Relaxed surfaces of Zr5Sb3 (P63/mcm)

Miller indices refer to the conventional cell with roughly a = 8.5 Å, c = 5.7 Å. A slab's termination, or an adsorbate's site, needn't be the most stable one. Unless it was free, the lattice is the bulk crystal's, which may come from another functional.

A (21-30) slab (24 Sb and 40 Zr atoms, net moment 8.5 μB), relaxed in r2SCAN+rVV10 with the first 30 atoms held:
64
Lattice="5.7533 0 0 0 22.4162 0 0 0 25.2059" pbc="T T F"
Zr 4.315 1.194 10.487
Sb 4.315 4.078 10.458
Zr 4.315 18.048 10.535
Zr 0 11.208 10.754
Zr 2.877 11.208 10.754
Sb 1.438 19.107 10.902
Zr 1.438 3.23 11.192
Zr 4.315 14.383 11.24
Sb 4.315 20.922 11.531
Zr 0 6.405 11.679
Zr 2.877 6.405 11.679
Zr 1.438 16.419 11.946
Zr 1.438 21.981 11.898
Sb 1.438 13.535 11.974
Sb 1.438 8.988 12.159
Sb 4.315 16.631 13.047
Sb 4.315 12.083 13.232
Zr 4.315 3.637 13.308
Zr 4.315 9.2 13.26
Zr 0 19.214 13.527
Zr 2.877 19.214 13.527
Sb 1.438 4.697 13.675
Zr 1.438 11.236 13.965
Zr 4.315 22.388 14.014
Sb 4.315 6.511 14.304
Zr 0 14.41 14.452
Zr 2.877 14.41 14.452
Zr 1.438 2.008 14.719
Zr 1.438 7.571 14.671
Sb 1.438 21.541 14.748
Sb 4.315 0.58 7.405
Sb 4.315 18.521 7.562
Zr 4.315 10.052 7.999
Sb 1.438 11.035 7.96
Zr 2.901 3.107 8.131
Zr 5.729 3.107 8.131
Zr 1.438 17.653 8.484
Zr 4.315 6.397 8.606
Sb 4.315 12.963 8.625
Zr 4.315 15.835 8.67
Sb 1.438 5.611 8.78
Zr 2.891 20.809 8.909
Zr 5.739 20.809 8.909
Zr 1.438 13.917 9.167
Zr 1.438 8.438 9.253
Sb 1.438 0.931 9.376
Sb 4.315 8.622 10.354
Sb 1.438 16.996 14.852
Sb 4.315 2.272 15.83
Zr 4.315 11.701 16.038
Zr 4.315 17.181 15.953
Zr 0.015 4.809 16.297
Zr 2.862 4.809 16.297
Sb 4.315 20.008 16.426
Zr 1.438 9.784 16.536
Sb 1.438 12.656 16.581
Zr 1.438 19.221 16.6
Zr 4.315 7.965 16.722
Zr 0.024 0.096 17.075
Zr 2.852 0.096 17.075
Sb 4.315 14.584 17.246
Zr 1.438 15.566 17.207
Sb 1.438 7.098 17.644
Sb 1.438 2.623 17.801
